Relaxed crystal structures

Sn5C (R-3m), relaxed in r2SCAN:
{"group": "R-3m", "cell": {"a": 4.646, "c": 64.353}, "sites": [["Sn", "6c", 0, 0, 0.042], ["Sn", "6c", 0, 0, 0.1149], ["Sn", "6c", 0, 0, 0.1593], ["Sn", "6c", 0, 0, 0.2332], ["Sn", "6c", 0, 0, 0.2775], ["C", "6c", 0, 0, 0.0095]]}

Sn5C (P-3m1), relaxed in r2SCAN:
{"group": "P-3m1", "cell": {"a": 4.761, "c": 79.528}, "sites": [["C", "6i", 0.1666, 0.8334, 0], ["C", "2d", "1/3", "2/3", -0.0001], ["Sn", "2d", "1/3", "2/3", 0.0474], ["Sn", "2c", 0, 0, 0.0582], ["Sn", "2c", 0, 0, 0.0944], ["Sn", "2d", "2/3", "1/3", 0.1055], ["Sn", "2d", "2/3", "1/3", 0.1415], ["Sn", "2d", "1/3", "2/3", 0.1527], ["Sn", "2d", "1/3", "2/3", 0.1886], ["Sn", "2c", 0, 0, 0.1998], ["Sn", "2c", 0, 0, 0.2356], ["Sn", "2d", "2/3", "1/3", 0.2468], ["Sn", "2d", "2/3", "1/3", 0.2827], ["Sn", "2d", "1/3", "2/3", 0.2939], ["Sn", "2d", "1/3", "2/3", 0.3297], ["Sn", "2c", 0, 0, 0.3409], ["Sn", "2c", 0, 0, 0.3768], ["Sn", "2d", "2/3", "1/3", 0.388], ["Sn", "2d", "2/3", "1/3", 0.4238], ["Sn", "2d", "1/3", "2/3", 0.435], ["Sn", "2d", "1/3", "2/3", 0.4709], ["Sn", "2c", 0, 0, 0.4821]]}

SnC2 (P-3m1), no spin, relaxed in r2SCAN:
{"group": "P-3m1", "cell": {"a": 4.878, "c": 12.108}, "sites": [["C", "6i", 0.1666, 0.8334, -0.0001], ["C", "2d", "1/3", "2/3", -0.0003], ["Sn", "2d", "1/3", "2/3", 0.3107], ["Sn", "2c", 0, 0, 0.3771]]}

Sn5C (Pmma), relaxed in r2SCAN:
{"group": "Pmma", "cell": {"a": 4.743, "b": 4.439, "c": 70.556}, "sites": [["C", "4k", 0.25, 0.3348, 0], ["C", "4g", 0, 0.1654, 0], ["Sn", "2e", 0.25, 0, 0.0525], ["Sn", "2f", 0.75, 0.5, 0.0584], ["Sn", "2f", 0.25, 0.5, 0.0854], ["Sn", "2e", 0.25, 0, 0.112], ["Sn", "2e", 0.75, 0, 0.1348], ["Sn", "2f", 0.75, 0.5, 0.1594], ["Sn", "2f", 0.25, 0.5, 0.1819], ["Sn", "2e", 0.25, 0, 0.2065], ["Sn", "2e", 0.75, 0, 0.229], ["Sn", "2f", 0.75, 0.5, 0.2535], ["Sn", "2f", 0.25, 0.5, 0.2761], ["Sn", "2e", 0.25, 0, 0.3006], ["Sn", "2e", 0.75, 0, 0.3231], ["Sn", "2f", 0.75, 0.5, 0.3476], ["Sn", "2f", 0.25, 0.5, 0.3701], ["Sn", "2e", 0.25, 0, 0.3947], ["Sn", "2e", 0.75, 0, 0.4172], ["Sn", "2f", 0.75, 0.5, 0.4417], ["Sn", "2f", 0.25, 0.5, 0.4642], ["Sn", "2e", 0.25, 0, 0.4887]]}

Sn5C (Pm), relaxed in r2SCAN:
{"group": "Pm", "cell": {"a": 6.618, "b": 4.708, "c": 74.777, "beta": 88.51}, "sites": [["C", "1a", 0.49, 0, 0], ["C", "1a", 0.2779, 0, -0.0002], ["C", "2c", 0.613, 0.2385, 0], ["C", "2c", 0.8185, 0.1556, -0.0001], ["C", "1b", 0.3076, 0.5, -0.0003], ["C", "1b", 0.5198, 0.5, -0.0001], ["C", "2c", 0.1846, 0.2614, -0.0003], ["C", "2c", 0.9792, 0.3445, -0.0003], ["Sn", "1a", 1.0874, 0, 0.0478], ["Sn", "1b", 0.2913, 0.5, 0.0601], ["Sn", "1b", 0.6229, 0.5, 0.0831], ["Sn", "1a", 0.8719, 0, 0.0822], ["Sn", "1a", 0.1057, 0, 0.1138], ["Sn", "1b", 0.3535, 0.5, 0.1139], ["Sn", "1b", 0.5975, 0.5, 0.1449], ["Sn", "1a", 0.8446, 0, 0.1447], ["Sn", "1a", 0.0873, 0, 0.1757], ["Sn", "1b", 0.3343, 0.5, 0.1757], ["Sn", "1b", 0.5786, 0.5, 0.2066], ["Sn", "1a", 0.8257, 0, 0.2066], ["Sn", "1a", 0.0693, 0, 0.2375], ["Sn", "1b", 0.3164, 0.5, 0.2375], ["Sn", "1b", 0.5603, 0.5, 0.2684], ["Sn", "1a", 0.8073, 0, 0.2683], ["Sn", "1a", 0.0512, 0, 0.2992], ["Sn", "1b", 0.2982, 0.5, 0.2992], ["Sn", "1b", 0.5421, 0.5, 0.3301], ["Sn", "1a", 0.7891, 0, 0.3301], ["Sn", "1a", 0.0331, 0, 0.361], ["Sn", "1b", 0.2801, 0.5, 0.361], ["Sn", "1b", 0.524, 0.5, 0.3919], ["Sn", "1a", 0.771, 0, 0.3919], ["Sn", "1a", 0.015, 0, 0.4227], ["Sn", "1b", 0.262, 0.5, 0.4227], ["Sn", "1b", 0.506, 0.5, 0.4536], ["Sn", "1a", 0.753, 0, 0.4536], ["Sn", "1a", -0.003, 0, 0.4845], ["Sn", "1b", 0.2439, 0.5, 0.4845], ["Sn", "1b", 0.488, 0.5, 0.5154], ["Sn", "1a", 0.7349, 0, 0.5154], ["Sn", "1a", -0.0211, 0, 0.5463], ["Sn", "1b", 0.2259, 0.5, 0.5463], ["Sn", "1b", 0.4699, 0.5, 0.5771], ["Sn", "1a", 0.7169, 0, 0.5771], ["Sn", "1a", -0.0391, 0, 0.608], ["Sn", "1b", 0.2078, 0.5, 0.608], ["Sn", "1b", 0.4518, 0.5, 0.6389], ["Sn", "1a", 0.6988, 0, 0.6389], ["Sn", "1a", -0.0573, 0, 0.6698], ["Sn", "1b", 0.1897, 0.5, 0.6698], ["Sn", "1b", 0.4335, 0.5, 0.7007], ["Sn", "1a", 0.6806, 0, 0.7006], ["Sn", "1a", -0.0757, 0, 0.7315], ["Sn", "1b", 0.1714, 0.5, 0.7315], ["Sn", "1b", 0.4152, 0.5, 0.7624], ["Sn", "1a", 0.6623, 0, 0.7624], ["Sn", "1a", -0.0942, 0, 0.7933], ["Sn", "1b", 0.1529, 0.5, 0.7933], ["Sn", "1b", 0.3971, 0.5, 0.8242], ["Sn", "1a", 0.6441, 0, 0.8242], ["Sn", "1a", -0.1132, 0, 0.8552], ["Sn", "1b", 0.1338, 0.5, 0.855], ["Sn", "1b", 0.3778, 0.5, 0.886], ["Sn", "1a", 0.6256, 0, 0.8861], ["Sn", "1a", -0.1408, 0, 0.9176], ["Sn", "1b", 0.1082, 0.5, 0.9168], ["Sn", "1b", 0.44, 0.5, 0.9397], ["Sn", "1a", 0.6438, 0, 0.952]]}

Sn5C (P-1), relaxed in r2SCAN:
{"group": "P-1", "cell": {"a": 7.43, "b": 7.384, "c": 7.396, "alpha": 99.05, "beta": 99.29, "gamma": 120.14}, "sites": [["C", "2i", 0.3963, 0.7239, 0.1963], ["Sn", "2i", 0.2944, 0.6235, 0.8768], ["Sn", "2i", 0.7021, 0.0519, 0.2905], ["Sn", "2i", 0.4359, 0.4754, 0.2984], ["Sn", "2i", 0.1472, 0.7509, 0.3028], ["Sn", "2i", 0.0593, 0.0577, 0.197]]}

Sn5C (R-3m), relaxed in r2SCAN:
{"group": "R-3m", "cell": {"a": 4.761, "c": 238.325}, "sites": [["C", "18h", 0.1667, 0.8333, 0], ["C", "6c", 0, 0, 0.3333], ["Sn", "6c", 0, 0, 0.0156], ["Sn", "6c", 0, 0, 0.3526], ["Sn", "6c", 0, 0, 0.3647], ["Sn", "6c", 0, 0, 0.7017], ["Sn", "6c", 0, 0, 0.7137], ["Sn", "6c", 0, 0, 0.0508], ["Sn", "6c", 0, 0, 0.0628], ["Sn", "6c", 0, 0, 0.3998], ["Sn", "6c", 0, 0, 0.4118], ["Sn", "6c", 0, 0, 0.7489], ["Sn", "6c", 0, 0, 0.7608], ["Sn", "6c", 0, 0, 0.0979], ["Sn", "6c", 0, 0, 0.1099], ["Sn", "6c", 0, 0, 0.4469], ["Sn", "6c", 0, 0, 0.4589], ["Sn", "6c", 0, 0, 0.796], ["Sn", "6c", 0, 0, 0.8079], ["Sn", "6c", 0, 0, 0.145], ["Sn", "6c", 0, 0, 0.157], ["Sn", "6c", 0, 0, 0.494]]}

Sn5C (P2/m), relaxed in r2SCAN:
{"group": "P2/m", "cell": {"a": 6.991, "b": 4.442, "c": 74.413, "beta": 91.83}, "sites": [["C", "2i", 0, 0.1649, 0], ["C", "2j", 0.5, 0.3352, 0], ["C", "4o", 0.1662, 0.3352, -0.0011], ["C", "4o", 0.3332, 0.1647, -0.0011], ["Sn", "2m", 0.0498, 0, 0.0624], ["Sn", "2n", 0.2539, 0.5, 0.0492], ["Sn", "2n", 0.4689, 0.5, 0.0832], ["Sn", "2m", 0.7262, 0, 0.0841], ["Sn", "2m", -0.0091, 0, 0.1148], ["Sn", "2n", 0.246, 0.5, 0.1147], ["Sn", "2n", 0.5014, 0.5, 0.1456], ["Sn", "2m", 0.756, 0, 0.1457], ["Sn", "2m", 0.0129, 0, 0.1765], ["Sn", "2n", 0.2676, 0.5, 0.1764], ["Sn", "2n", 0.5227, 0.5, 0.2073], ["Sn", "2m", 0.7776, 0, 0.2073], ["Sn", "2m", 0.0335, 0, 0.2381], ["Sn", "2n", 0.2882, 0.5, 0.2381], ["Sn", "2n", 0.5438, 0.5, 0.2689], ["Sn", "2m", 0.7985, 0, 0.2689], ["Sn", "2m", 0.0544, 0, 0.2997], ["Sn", "2n", 0.3091, 0.5, 0.2997], ["Sn", "2n", 0.5649, 0.5, 0.3305], ["Sn", "2m", 0.8195, 0, 0.3305], ["Sn", "2m", 0.0755, 0, 0.3614], ["Sn", "2n", 0.33, 0.5, 0.3614], ["Sn", "2n", 0.586, 0.5, 0.3922], ["Sn", "2m", 0.8405, 0, 0.3922], ["Sn", "2m", 0.0965, 0, 0.423], ["Sn", "2n", 0.351, 0.5, 0.423], ["Sn", "2n", 0.607, 0.5, 0.4538], ["Sn", "2m", 0.8615, 0, 0.4538], ["Sn", "2m", 0.1175, 0, 0.4846], ["Sn", "2n", 0.372, 0.5, 0.4846]]}

C (Pmma), no spin, relaxed in r2SCAN:
{"group": "Pmma", "cell": {"a": 4.812, "b": 3.604, "c": 6.673}, "sites": [["C", "2e", 0.75, 0, 0.5911], ["C", "2e", 0.75, 0, 0.3784], ["C", "4i", 0.988, 0, 0.7136], ["C", "4i", 0.9057, 0, 0.9197]]}

Sn5C (Pc), relaxed in r2SCAN:
{"group": "Pc", "cell": {"a": 4.465, "b": 70.165, "c": 4.766, "beta": 89.84}, "sites": [["Sn", "2a", -0.0001, 0.0113, 0.0001], ["Sn", "2a", 0, 0.0829, 0.5001], ["Sn", "2a", 0.0001, 0.1054, 0.0001], ["Sn", "2a", 0.0002, 0.177, 0.5002], ["Sn", "2a", 0.0004, 0.1996, 0.0002], ["Sn", "2a", 0.0005, 0.2712, 0.5006], ["Sn", "2a", 0.0008, 0.2937, 0.0006], ["Sn", "2a", -0.0004, 0.3654, 0.5017], ["Sn", "2a", 0.4177, 0.4366, 0.4792], ["Sn", "2a", 0.5034, 0.413, 0.9962], ["Sn", "2a", 0.4999, 0.0358, 0.0001], ["Sn", "2a", 0.5, 0.0583, 0.5001], ["Sn", "2a", 0.5001, 0.1299, 0.0001], ["Sn", "2a", 0.5002, 0.1525, 0.5001], ["Sn", "2a", 0.5004, 0.2241, 0.0003], ["Sn", "2a", 0.5005, 0.2466, 0.5003], ["Sn", "2a", 0.5008, 0.3183, 1.001], ["Sn", "2a", 0.4994, 0.3408, 0.501], ["Sn", "2a", 0.9105, 0.4491, 0.8061], ["Sn", "2a", 1.0039, 0.388, 0.0016], ["C", "2a", 0.1726, 0.5, 0.4225], ["C", "2a", 0.5032, 0.5, -0.0774], ["C", "2a", 0.6722, 0.5, 0.1724], ["C", "2a", 1.0033, 0.5001, 0.1726]]}
